Relaxed structures from a DFT study of Al on Ni's site paired with one Ni vacancy in Al3Ni (Pnma)

They can include metastable forms and reference structures, such as a clean host or a free molecule. Learned potentials proposed many of the starting structures, and made any amorphous part.

A periodic cell (Al97Ni30), relaxed in r2SCAN:
127
Lattice="-13.1669 0 0 -6.5835 -7.3073 -9.5349 6.5835 -7.3073 9.5349" pbc="T T T"
Al -15.373 -6.896 -8.842
Al -12.111 -6.923 -7.8
Al -18.39 -6.983 -7.741
Al -7.426 -5.584 -7.165
Ni -5.721 -9.187 -6.889
Ni -12.34 -9.14 -6.849
Al -7.89 -8.095 -6.829
Al -10.036 -5.466 -6.804
Al -16.354 -5.454 -6.588
Al -14.329 -7.727 -6.495
Al -4.193 -7.799 -5.458
Ni -6.351 -7.01 -5.487
Al -10.958 -7.726 -5.418
Al -13.068 -5.481 -5.174
Ni -9.062 -9.217 -5.085
Ni -15.55 -9.18 -4.98
Al -6.417 -4.827 -4.901
Ni -10.648 -5.494 -4.466
Al -13.203 -9.116 -4.356
Al -6.658 -9.132 -4.369
Al -8.55 -6.865 -4.315
Al -15.344 -11.399 -4.115
Al -8.775 -11.389 -4.101
Al -15.3 -6.892 -4.102
Al -15.362 -4.07 -4.09
Al -8.799 -3.978 -4.126
Al -5.411 -6.836 -3.181
Al -12.055 -11.384 -3.009
Al -5.479 -11.353 -3.032
Al -12.032 -6.894 -3.031
Al -12.017 -4.078 -3.025
Al -5.154 -4.032 -2.89
Al -9.906 -9.07 -2.822
Al -3.382 -9.077 -2.78
Ni -14.024 -5.474 -2.676
Ni -12.292 -9.143 -2.103
Ni -5.747 -9.119 -2.107
Al -9.686 -5.557 -2.051
Ni -12.29 -1.829 -2.093
Ni -5.725 -1.823 -2.075
Al -9.826 -12.794 -1.981
Al -3.265 -12.777 -1.981
Al -3.157 -5.512 -1.854
Al -7.688 -7.668 -1.791
Al -7.662 -3.303 -1.786
Al -14.297 -10.544 -1.749
Al -7.72 -10.541 -1.737
Al -14.254 -7.731 -1.739
Al -14.26 -3.231 -1.741
Al -10.956 -10.546 -0.681
Al -4.441 -10.531 -0.653
Al -4.476 -7.677 -0.665
Al -10.954 -3.257 -0.658
Al -10.987 -7.733 -0.637
Al -6.514 -5.481 -0.502
Al -4.422 -3.211 -0.534
Al -13.113 -12.78 -0.388
Al -6.544 -12.787 -0.393
Al -13.081 -5.493 -0.425
Ni -9.002 -9.128 -0.29
Ni -2.46 -9.104 -0.304
Ni -8.995 -1.832 -0.29
Ni -2.428 -1.834 -0.256
Ni -10.695 -5.49 0.205
Ni -10.757 -12.783 0.258
Ni -4.167 -12.772 0.294
Ni -4.151 -5.476 0.32
Al -0.061 -9.16 0.403
Al -6.654 -9.124 0.393
Al -6.663 -1.819 0.421
Al -0.003 -1.846 0.368
Al -2.234 -14.18 0.551
Al -2.209 -11.334 0.617
Al -8.694 -6.882 0.583
Al -2.167 -6.898 0.632
Al -8.686 -4.093 0.575
Al -2.128 -4.089 0.622
Al -8.775 -11.368 0.676
Al -5.53 -11.332 1.711
Al -5.5 -6.887 1.734
Al 1.14 -6.89 1.718
Al 1.146 -4.094 1.712
Al -11.872 -11.31 1.778
Al -5.518 -4.093 1.76
Al -3.485 -1.99 1.939
Al -9.92 -1.919 1.929
Al -9.925 -9.072 1.951
Al -3.4 -9.064 1.952
Ni -7.45 -12.783 2.133
Ni -7.464 -5.489 2.141
Ni -0.837 -5.501 2.087
Ni 0.856 -9.11 2.648
Ni -5.745 -9.123 2.658
Al -9.818 -5.483 2.768
Al -3.238 -5.468 2.775
Al -7.733 -10.544 3.046
Al -1.194 -10.383 2.955
Al -7.718 -7.717 3.036
Al -1.111 -7.676 3.045
Al -7.724 -3.261 3.037
Al -1.098 -3.373 3.07
Al -4.439 -10.543 4.11
Al 2.247 -10.489 4.12
Al -4.46 -7.691 4.126
Al 2.163 -7.707 4.125
Al 2.185 -3.277 4.115
Al -4.475 -3.273 4.153
Al -6.534 -5.493 4.379
Al 0.06 -5.514 4.382
Ni -9.006 -9.122 4.528
Ni -2.485 -9.065 4.468
Ni -4.163 -5.483 5.044
Ni 2.424 -5.49 5.058
Al -6.638 -9.154 5.184
Al -0.093 -9.18 5.219
Al -8.764 -6.895 5.423
Al -2.186 -6.88 5.421
Al -5.465 -6.896 6.519
Al 1.109 -6.902 6.526
Al -3.326 -9.112 6.748
Al 3.236 -9.138 6.786
Ni -7.454 -5.484 6.89
Ni -0.863 -5.476 6.902
Al -7.694 -7.724 7.79
Al -1.133 -7.712 7.813
Al -4.378 -7.719 8.869
Al 2.134 -7.712 8.907

A periodic cell (Al97Ni30), relaxed in r2SCAN:
127
Lattice="-13.1669 0 0 -6.5835 -7.3073 -9.5349 6.5835 -7.3073 9.5349" pbc="T T T"
Al -15.313 -6.914 -8.914
Al -8.699 -6.86 -8.879
Al -12.072 -6.932 -7.796
Al -5.417 -6.896 -7.686
Ni -5.731 -9.168 -6.882
Ni -12.325 -9.139 -6.864
Al -16.309 -5.44 -6.901
Al -9.995 -5.491 -6.783
Al -7.86 -7.994 -6.681
Al -14.323 -7.735 -6.513
Al -7.376 -5.416 -6.463
Al -4.188 -7.929 -5.493
Al -10.948 -7.728 -5.397
Ni -6.274 -7.008 -5.255
Al -13.054 -5.487 -5.176
Ni -9.07 -9.232 -5.058
Ni -15.531 -9.184 -4.964
Al -4.498 -5.498 -4.757
Al -13.182 -9.123 -4.357
Ni -10.632 -5.486 -4.442
Al -6.663 -9.192 -4.328
Al -8.554 -6.916 -4.212
Al -8.631 -4.032 -4.231
Al -15.334 -11.404 -4.119
Al -8.781 -11.402 -4.104
Al -15.281 -6.908 -4.104
Al -15.3 -4.042 -4.115
Al -12.048 -11.374 -3.012
Al -5.456 -11.373 -3.001
Al -5.59 -6.951 -2.961
Al -12.033 -6.887 -3.019
Al -12.038 -4.073 -3.021
Al -5.524 -3.997 -2.985
Al -9.934 -9.117 -2.813
Al -3.378 -9.099 -2.76
Ni -14.033 -5.477 -2.667
Ni -12.296 -9.138 -2.087
Al -9.71 -5.489 -2.061
Ni -12.31 -1.819 -2.078
Ni -5.741 -1.793 -2.071
Al -9.832 -12.791 -1.957
Al -3.227 -12.788 -1.966
Ni -5.744 -9.178 -2.04
Al -3.271 -5.485 -1.963
Al -7.729 -10.543 -1.757
Al -7.748 -3.275 -1.779
Al -14.299 -10.555 -1.74
Al -14.266 -7.722 -1.737
Al -7.769 -7.714 -1.724
Al -14.271 -3.238 -1.73
Al -10.98 -3.247 -0.65
Al -4.374 -10.562 -0.615
Al -10.976 -10.55 -0.645
Al -10.971 -7.721 -0.641
Al -4.439 -7.715 -0.624
Al -6.532 -5.491 -0.551
Al -4.434 -3.252 -0.633
Al -13.094 -12.795 -0.429
Al -6.474 -12.797 -0.403
Al -13.092 -5.481 -0.425
Ni -9.013 -9.145 -0.258
Ni -2.437 -9.11 -0.289
Ni -9.009 -1.827 -0.297
Ni -2.442 -1.846 -0.282
Ni -10.704 -5.48 0.212
Ni -10.757 -12.79 0.314
Ni -4.102 -12.787 0.328
Ni -4.159 -5.484 0.286
Al -6.638 -9.159 0.406
Al -0.052 -9.129 0.387
Al -6.642 -1.814 0.394
Al -0.059 -1.8 0.404
Al -8.714 -11.373 0.601
Al -8.709 -6.881 0.616
Al -2.164 -6.884 0.622
Al -8.685 -4.099 0.576
Al -2.161 -4.081 0.615
Al -2.105 -11.373 0.685
Al -5.485 -11.347 1.74
Al -5.507 -6.885 1.723
Al 1.133 -6.864 1.708
Al -5.513 -4.085 1.718
Al 1.126 -4.077 1.714
Al 1.158 -11.311 1.769
Al -9.938 -1.925 1.894
Al -3.441 -1.931 1.934
Al -9.93 -9.108 1.963
Al -3.397 -9.076 1.956
Ni -7.411 -12.794 2.11
Ni -0.849 -5.474 2.087
Ni -7.463 -5.488 2.153
Ni 0.857 -9.066 2.633
Ni -5.734 -9.134 2.669
Al -9.823 -5.457 2.766
Al -3.254 -5.473 2.764
Al -1.175 -10.271 2.944
Al -7.72 -10.548 3.022
Al -7.712 -7.723 3.033
Al -1.127 -7.623 3.044
Al -7.713 -3.258 3.032
Al -1.124 -3.331 3.047
Al -4.399 -10.541 4.146
Al 2.154 -10.362 4.15
Al -4.457 -7.689 4.119
Al 2.174 -7.655 4.101
Al -4.469 -3.284 4.123
Al 2.183 -3.304 4.112
Al -6.527 -5.494 4.38
Al 0.061 -5.485 4.389
Ni -9.012 -9.13 4.512
Ni -2.473 -9.051 4.489
Ni -4.166 -5.487 5.048
Ni 2.434 -5.485 5.068
Al -6.633 -9.147 5.182
Al -0.101 -9.077 5.209
Al -8.758 -6.9 5.415
Al -2.192 -6.866 5.427
Al -5.466 -6.902 6.525
Al 1.127 -6.887 6.538
Al -3.365 -9.133 6.733
Al 3.215 -9.168 6.763
Ni -7.44 -5.485 6.865
Ni -0.861 -5.477 6.916
Al -7.723 -7.714 7.796
Al -1.139 -7.72 7.778
Al -4.405 -7.717 8.91
Al 2.204 -7.713 8.912

A periodic cell (Al97Ni30), relaxed in r2SCAN:
127
Lattice="-13.1669 0 0 -6.5835 -7.3073 -9.5349 6.5835 -7.3073 9.5349" pbc="T T T"
Al -15.353 -6.891 -8.869
Al -8.787 -6.922 -8.892
Al -12.065 -6.91 -7.767
Al -5.494 -6.905 -7.811
Ni -5.726 -9.159 -6.898
Ni -12.338 -9.132 -6.817
Al -16.424 -5.487 -6.768
Al -9.837 -5.487 -6.745
Al -14.325 -7.718 -6.482
Al -7.722 -7.741 -6.527
Al -4.343 -7.734 -5.546
Al -10.998 -7.717 -5.4
Al -6.526 -5.487 -5.263
Ni -9.029 -9.166 -5.05
Al -13.086 -5.487 -5.141
Ni -15.588 -9.144 -5.035
Ni -4.203 -5.487 -4.545
Al -6.651 -9.214 -4.388
Ni -10.674 -5.487 -4.443
Al -13.238 -9.109 -4.341
Al -15.304 -11.391 -4.153
Al -8.75 -11.386 -4.119
Al -8.745 -6.951 -4.144
Al -15.389 -6.884 -4.077
Al -15.389 -4.09 -4.077
Al -8.745 -4.023 -4.144
Al -5.308 -7.202 -3.222
Al -5.308 -3.772 -3.222
Al -12.082 -11.388 -2.99
Al -5.452 -11.416 -3.027
Al -12.024 -6.93 -3.021
Al -12.024 -4.044 -3.021
Al -9.957 -9.18 -2.787
Al -3.333 -9.211 -2.764
Ni -13.942 -5.487 -2.685
Al -7.271 -5.487 -2.552
Ni -5.74 -9.23 -2.103
Ni -12.314 -9.141 -2.085
Ni -12.314 -1.833 -2.085
Ni -5.74 -1.744 -2.103
Al -9.823 -12.795 -1.975
Al -3.23 -12.795 -1.963
Al -9.902 -5.487 -1.975
Al -7.723 -7.896 -1.766
Ni -5.052 -5.487 -1.779
Al -7.723 -3.079 -1.765
Al -14.306 -10.553 -1.723
Al -7.71 -10.619 -1.702
Al -14.278 -7.732 -1.734
Al -14.278 -3.242 -1.734
Al -2.836 -5.487 -1.621
Al -4.507 -7.628 -0.691
Al -4.507 -3.347 -0.691
Al -11.024 -10.562 -0.623
Al -4.439 -10.557 -0.61
Al -10.993 -7.728 -0.613
Al -10.993 -3.247 -0.613
Al -13.144 -12.795 -0.389
Al -6.532 -12.795 -0.377
Al -13.102 -5.487 -0.386
Ni -9.038 -9.182 -0.267
Ni -2.479 -9.107 -0.276
Ni -2.479 -1.868 -0.276
Ni -9.038 -1.792 -0.267
Al -6.518 -5.487 -0.009
Ni -10.755 -12.795 0.272
Ni -4.169 -12.795 0.295
Ni -10.686 -5.487 0.322
Al -0.093 -9.113 0.408
Al -0.093 -1.861 0.408
Al -6.643 -9.101 0.454
Al -6.643 -1.874 0.454
Al -2.203 -11.36 0.643
Al -8.703 -6.909 0.617
Al -8.703 -4.066 0.617
Al -8.77 -11.391 0.665
Al -2.221 -6.909 0.702
Al -2.221 -4.066 0.702
Al 1.09 -11.377 1.724
Al -5.481 -11.372 1.768
Al -5.292 -6.925 1.811
Al 1.109 -6.883 1.755
Al 1.108 -4.092 1.755
Al -5.291 -4.05 1.811
Al -9.914 -9.079 1.967
Al -3.393 -9.119 1.991
Al -9.913 -1.896 1.968
Al -3.393 -1.855 1.991
Ni -0.889 -12.795 2.079
Ni -0.885 -5.487 2.121
Ni -7.45 -12.795 2.15
Ni 0.857 -9.123 2.637
Ni -5.755 -9.15 2.718
Al -9.738 -5.487 2.763
Al -3.188 -5.487 2.943
Al -1.138 -10.54 3.008
Al -7.686 -7.665 3.023
Al -1.12 -7.729 3.02
Al -7.685 -3.31 3.023
Al -1.12 -3.246 3.02
Al -7.741 -10.564 3.052
Al 2.24 -10.548 3.989
Al -4.414 -10.565 4.135
Al 2.179 -7.727 4.137
Al 2.179 -3.248 4.137
Al -4.448 -7.736 4.201
Al -4.448 -3.238 4.201
Al -6.542 -5.487 4.337
Al 0.068 -5.487 4.362
Ni -9.004 -9.138 4.5
Ni -2.446 -9.116 4.485
Ni 2.457 -5.487 4.999
Al -0.068 -9.068 5.147
Ni -4.165 -5.487 5.118
Al -6.655 -9.173 5.194
Al -8.721 -6.891 5.382
Al -2.166 -6.896 5.416
Al -5.498 -6.894 6.545
Al 1.132 -6.867 6.507
Al -3.373 -9.102 6.748
Al 3.251 -9.071 6.771
Ni -7.464 -5.487 6.911
Ni -0.86 -5.487 6.874
Al -7.723 -7.729 7.812
Al -1.126 -7.663 7.833
Al -4.441 -7.72 8.912
Al 2.145 -7.725 8.925

A periodic cell (Al97Ni30), relaxed in r2SCAN:
127
Lattice="-13.1669 0 0 -6.5835 -7.3073 -9.5349 6.5835 -7.3073 9.5349" pbc="T T T"
Al -15.355 -6.877 -8.854
Al -8.778 -6.871 -8.905
Al -12.03 -6.908 -7.79
Al -5.451 -6.882 -7.79
Ni -5.703 -9.117 -6.908
Ni -12.303 -9.123 -6.821
Al -16.398 -5.463 -6.735
Al -9.81 -5.482 -6.748
Al -14.288 -7.72 -6.507
Al -7.697 -7.711 -6.523
Al -4.369 -7.724 -5.461
Al -10.995 -7.732 -5.397
Al -13.126 -5.476 -5.158
Al -6.527 -5.495 -5.177
Ni -15.578 -9.151 -5.083
Ni -9.024 -9.159 -5.075
Ni -10.74 -5.5 -4.48
Ni -4.176 -5.481 -4.499
Al -13.234 -9.159 -4.382
Al -6.637 -9.109 -4.374
Al -15.313 -11.365 -4.154
Al -8.798 -4.096 -4.21
Al -8.728 -11.366 -4.139
Al -15.353 -6.907 -4.109
Al -8.757 -6.93 -4.138
Al -15.366 -4.06 -4.098
Al -5.426 -11.373 -3.057
Al -12.108 -6.926 -3.052
Al -12.056 -11.382 -3.012
Al -5.301 -6.952 -3.001
Al -12.096 -4.045 -3.032
Al -5.241 -3.869 -2.974
Al -9.952 -9.185 -2.807
Al -3.332 -9.177 -2.82
Ni -14.037 -5.477 -2.657
Al -7.406 -5.338 -2.374
Al -7.722 -2.775 -2.165
Ni -5.708 -9.16 -2.137
Ni -12.316 -9.148 -2.126
Ni -12.32 -1.814 -2.089
Al -9.792 -12.795 -1.989
Al -3.233 -12.789 -1.987
Al -10.013 -5.507 -2.039
Al -3.201 -5.506 -1.856
Al -7.745 -7.863 -1.789
Al -7.679 -10.581 -1.722
Al -14.3 -10.543 -1.737
Al -14.311 -7.719 -1.728
Al -14.317 -3.224 -1.744
Al -11.027 -7.728 -0.658
Ni -6.359 -3.918 -0.711
Al -10.948 -3.23 -0.659
Al -4.221 -3.151 -0.698
Al -11.021 -10.558 -0.628
Al -4.417 -10.551 -0.639
Al -4.361 -7.759 -0.633
Al -13.113 -12.77 -0.398
Al -6.502 -12.745 -0.381
Al -13.094 -5.472 -0.419
Ni -9.043 -9.179 -0.278
Ni -8.969 -1.779 -0.35
Ni -2.418 -1.767 -0.259
Ni -2.43 -9.128 -0.245
Al -6.409 -6.122 -0.139
Ni -10.738 -12.783 0.27
Ni -4.142 -12.761 0.295
Ni -10.694 -5.468 0.267
Al -6.644 -9.124 0.449
Al -0.057 -9.117 0.408
Al -8.564 -4.132 0.395
Al -0.05 -1.833 0.387
Al -6.611 -1.813 0.462
Al -2.164 -4.058 0.648
Al -8.762 -11.38 0.662
Al -2.167 -11.356 0.653
Al -8.818 -6.957 0.66
Al -2.189 -6.887 0.667
Al -5.374 -4.072 1.606
Al 1.142 -6.88 1.733
Al 1.133 -4.056 1.717
Al -5.452 -11.373 1.768
Al 1.13 -11.371 1.754
Al -5.22 -6.93 1.909
Al -9.881 -1.898 1.926
Al -9.908 -9.159 1.992
Al -3.336 -9.128 2.018
Al -3.366 -1.855 1.989
Ni -7.429 -12.793 2.127
Ni -0.856 -12.791 2.083
Ni -7.347 -5.533 2.084
Ni -0.868 -5.472 2.071
Ni -5.7 -9.162 2.709
Ni 0.878 -9.13 2.653
Al -9.743 -5.381 2.715
Al -3.164 -5.461 2.904
Al -7.703 -10.564 3.048
Al -1.099 -10.552 3.027
Al -7.651 -7.734 3.005
Al -1.097 -7.724 3.015
Al -7.654 -3.274 2.966
Al -1.084 -3.222 3.011
Al -4.425 -10.561 4.148
Al 2.184 -10.529 4.132
Al 2.197 -7.697 4.119
Al -4.436 -3.275 4.117
Al 2.181 -3.221 4.1
Al -4.392 -7.752 4.237
Al 0.086 -5.447 4.325
Al -6.488 -5.484 4.363
Ni -8.991 -9.117 4.479
Ni -2.405 -9.127 4.516
Ni 2.464 -5.45 4.966
Al 0.052 -9.069 5.144
Ni -4.131 -5.48 5.096
Al -6.651 -9.135 5.192
Al -8.724 -6.867 5.362
Al -2.104 -6.871 5.391
Al -5.478 -6.87 6.546
Al 1.159 -6.906 6.462
Al -3.447 -9.018 6.711
Al 3.214 -9.03 6.701
Ni -7.453 -5.474 6.879
Ni -0.812 -5.451 6.852
Al -7.71 -7.702 7.783
Al -1.098 -7.538 7.856
Al -4.417 -7.708 8.918
Al 2.108 -7.675 8.853

A periodic cell (Al97Ni30), relaxed in r2SCAN:
127
Lattice="-13.1669 0 0 -6.5835 -7.3073 -9.5349 6.5835 -7.3073 9.5349" pbc="T T T"
Al -15.306 -6.881 -8.913
Al -8.802 -6.911 -8.945
Al -12.013 -6.878 -7.76
Al -5.442 -6.875 -7.792
Ni -5.724 -9.123 -6.942
Al -16.37 -5.445 -6.85
Ni -12.302 -9.108 -6.786
Al -9.786 -5.46 -6.746
Al -7.724 -7.716 -6.561
Al -14.307 -7.693 -6.5
Al -4.353 -7.788 -5.509
Al -10.976 -7.707 -5.381
Al -6.742 -5.425 -5.314
Al -13.098 -5.469 -5.182
Ni -15.586 -9.138 -5.052
Ni -8.991 -9.127 -5.051
Ni -10.721 -5.467 -4.474
Al -4.285 -5.389 -4.477
Al -6.62 -9.185 -4.386
Al -13.217 -9.145 -4.365
Al -15.322 -11.361 -4.129
Al -8.719 -11.365 -4.139
Al -15.285 -6.956 -4.063
Al -8.751 -6.907 -4.128
Al -15.213 -3.966 -4.132
Al -8.784 -3.991 -4.131
Ni -5.266 -3.695 -3.094
Al -12.026 -11.376 -3.009
Al -5.43 -11.383 -3.032
Al -5.258 -7.196 -3.047
Al -12.084 -6.877 -3.032
Al -12.083 -4.034 -3.046
Al -3.301 -9.188 -2.751
Al -9.902 -9.142 -2.782
Al -7.084 -5.35 -2.702
Ni -14.08 -5.455 -2.641
Ni -5.713 -9.211 -2.057
Ni -12.284 -9.127 -2.116
Ni -12.29 -1.805 -2.102
Al -9.784 -12.782 -1.984
Al -3.229 -12.788 -1.972
Al -9.848 -5.45 -2.04
Al -3.344 -5.365 -1.933
Al -7.7 -10.567 -1.74
Al -14.264 -10.547 -1.74
Al -14.264 -7.712 -1.701
Al -7.645 -7.736 -1.731
Al -14.287 -3.203 -1.732
Al -7.28 -3.023 -1.712
Al -10.999 -7.704 -0.653
Al -4.618 -3.26 -0.743
Al -10.977 -3.216 -0.659
Al -4.401 -10.56 -0.606
Al -10.988 -10.54 -0.623
Al -4.408 -7.723 -0.582
Al -13.096 -12.79 -0.403
Al -6.488 -12.78 -0.397
Al -13.109 -5.445 -0.408
Ni -9.005 -9.115 -0.293
Ni -2.423 -9.119 -0.268
Ni -8.925 -1.821 -0.343
Ni -2.541 -1.826 -0.348
Al -6.48 -5.528 -0.2
Ni -10.7 -5.454 0.218
Ni -10.713 -12.775 0.272
Ni -4.138 -12.77 0.296
Ni -4.138 -5.487 0.34
Al -6.633 -9.148 0.427
Al -0.049 -9.127 0.394
Al -0.096 -1.795 0.366
Al -8.68 -4.069 0.534
Al -2.165 -11.353 0.624
Al -8.722 -11.349 0.62
Al -8.751 -6.883 0.629
Al -2.237 -4.031 0.612
Al -6.637 -1.752 0.565
Al -2.148 -6.884 0.657
Al 1.136 -6.858 1.708
Al 1.136 -4.052 1.709
Al -5.444 -11.365 1.764
Al 1.154 -11.356 1.786
Al -5.404 -6.889 1.836
Al -5.406 -4.021 1.787
Al -9.896 -1.875 1.903
Ni -0.862 -12.782 2.002
Al -9.907 -9.097 1.973
Al -3.329 -9.105 1.997
Al -3.368 -1.815 1.974
Ni -7.426 -12.772 2.117
Ni -7.415 -5.463 2.118
Ni -0.843 -5.446 2.073
Ni 0.876 -9.092 2.599
Ni -5.701 -9.124 2.667
Al -3.187 -5.469 2.805
Al -9.792 -5.432 2.751
Al -7.696 -10.518 3.006
Al -1.126 -10.493 2.988
Al -7.687 -7.697 3.004
Al -1.072 -7.688 3.049
Al -7.702 -3.238 3.005
Al -1.123 -3.228 2.982
Al -4.406 -10.528 4.126
Al 2.142 -7.66 4.115
Al 2.187 -3.242 4.083
Al 2.15 -10.343 4.185
Al -4.381 -7.716 4.168
Al -4.388 -3.223 4.162
Al 0.077 -5.424 4.335
Al -6.499 -5.461 4.368
Ni -8.985 -9.078 4.481
Ni -2.402 -9.101 4.501
Ni -4.125 -5.464 5.045
Ni 2.452 -5.445 5.005
Al -6.615 -9.091 5.163
Al -0.006 -9.166 5.318
Al -8.754 -6.862 5.37
Al -2.117 -6.876 5.407
Al -5.444 -6.878 6.524
Al 1.153 -6.898 6.472
Al 3.081 -9.197 6.704
Al -3.268 -9.11 6.777
Ni -7.442 -5.487 6.876
Ni -0.825 -5.463 6.871
Al -7.732 -7.739 7.743
Al -1.053 -7.646 7.808
Al -4.376 -7.707 8.895
Al 2.062 -7.71 8.853

A periodic cell (Al97Ni30), relaxed in r2SCAN:
127
Lattice="-13.1669 0 0 -6.5835 -7.3073 -9.5349 6.5835 -7.3073 9.5349" pbc="T T T"
Al -15.355 -6.873 -8.868
Al -8.829 -6.923 -8.909
Al -5.49 -6.892 -7.821
Al -12.042 -6.896 -7.748
Ni -5.732 -9.14 -6.924
Al -16.426 -5.469 -6.76
Ni -12.326 -9.097 -6.745
Al -9.812 -5.469 -6.74
Al -14.328 -7.691 -6.473
Al -7.722 -7.723 -6.534
Al -4.355 -7.718 -5.554
Al -10.98 -7.703 -5.37
Al -11.01 -10.534 -5.313
Al -6.535 -5.474 -5.291
Al -13.094 -5.473 -5.138
Ni -9.019 -9.155 -5.048
Ni -15.601 -9.137 -5.049
Ni -10.673 -5.477 -4.451
Ni -4.225 -5.456 -4.542
Al -6.648 -9.194 -4.388
Al -13.252 -9.108 -4.338
Al -15.354 -11.362 -4.114
Al -8.733 -11.38 -4.114
Al -15.411 -6.87 -4.08
Al -8.731 -6.939 -4.139
Al -15.403 -4.071 -4.087
Al -8.735 -4.003 -4.141
Al -5.294 -7.176 -3.215
Al -5.277 -3.62 -3.197
Al -12.066 -11.385 -2.967
Al -5.444 -11.409 -3.028
Al -12.018 -6.902 -3.008
Al -12.016 -4.038 -3.018
Al -9.93 -9.159 -2.776
Al -3.333 -9.182 -2.761
Ni -13.949 -5.47 -2.706
Al -7.24 -5.444 -2.601
Ni -5.727 -9.211 -2.108
Ni -12.31 -9.135 -2.101
Ni -12.304 -1.817 -2.093
Al -9.799 -12.796 -1.97
Al -3.248 -12.822 -1.95
Al -9.865 -5.466 -1.974
Ni -5.031 -5.396 -1.823
Al -7.695 -10.602 -1.702
Al -14.314 -10.538 -1.727
Al -7.697 -7.849 -1.743
Al -14.277 -7.719 -1.74
Al -14.274 -3.224 -1.743
Al -7.58 -3.054 -1.747
Al -2.819 -5.478 -1.596
Al -4.528 -7.576 -0.683
Al -4.546 -3.29 -0.655
Al -11.013 -10.539 -0.614
Al -4.445 -10.549 -0.608
Al -11.007 -7.724 -0.618
Al -10.989 -3.228 -0.625
Al -13.155 -12.785 -0.397
Al -6.519 -12.79 -0.373
Al -13.127 -5.47 -0.396
Ni -9.024 -9.158 -0.26
Ni -2.495 -9.087 -0.283
Ni -2.53 -1.851 -0.305
Ni -8.97 -1.801 -0.28
Al -6.492 -5.514 -0.082
Ni -10.758 -12.785 0.263
Ni -4.167 -12.781 0.302
Ni -10.723 -5.475 0.285
Al -6.622 -9.113 0.448
Al -0.107 -9.102 0.391
Al -0.115 -1.846 0.395
Al -2.205 -11.343 0.638
Al -8.742 -6.894 0.614
Al -8.721 -4.079 0.584
Al -6.634 -1.838 0.566
Al -8.772 -11.376 0.67
Al -2.221 -6.899 0.703
Al -2.238 -4.042 0.699
Al 1.085 -11.369 1.717
Al 1.101 -6.87 1.742
Al 1.108 -4.073 1.737
Al -5.472 -11.37 1.776
Al -5.322 -6.934 1.824
Al -5.329 -4.024 1.84
Ni -0.892 -12.794 2.044
Al -9.921 -9.078 1.97
Al -3.389 -9.119 1.992
Al -9.912 -1.879 1.952
Al -3.394 -1.838 2.008
Ni -7.445 -12.786 2.143
Ni -7.366 -5.472 2.125
Ni -0.895 -5.466 2.11
Ni 0.848 -9.112 2.595
Ni -5.743 -9.162 2.726
Al -9.782 -5.469 2.763
Al -3.201 -5.479 2.935
Al -1.137 -10.531 3.001
Al -7.673 -7.708 3.024
Al -1.12 -7.715 3.015
Al -7.687 -3.248 3.034
Al -1.117 -3.235 3.019
Al -7.738 -10.563 3.055
Al 2.201 -10.518 3.997
Al -4.408 -10.558 4.143
Al 2.143 -7.723 4.136
Al 2.172 -3.237 4.11
Al -4.432 -7.727 4.201
Al -6.519 -5.471 4.408
Al 0.061 -5.462 4.353
Ni -9.013 -9.114 4.484
Ni -2.444 -9.104 4.48
Ni 2.439 -5.469 4.995
Ni -4.152 -5.477 5.129
Al -6.66 -9.152 5.193
Al -0.075 -9.046 5.174
Al -8.756 -6.885 5.39
Al -2.146 -6.893 5.421
Al 1.144 -6.929 6.482
Al -5.48 -6.887 6.554
Al -3.325 -9.114 6.762
Al 3.247 -9.037 6.78
Ni -7.471 -5.481 6.887
Ni -0.837 -5.49 6.881
Al -7.716 -7.723 7.803
Al -1.071 -7.657 7.844
Al -4.41 -7.725 8.911
Al 2.029 -7.744 8.885
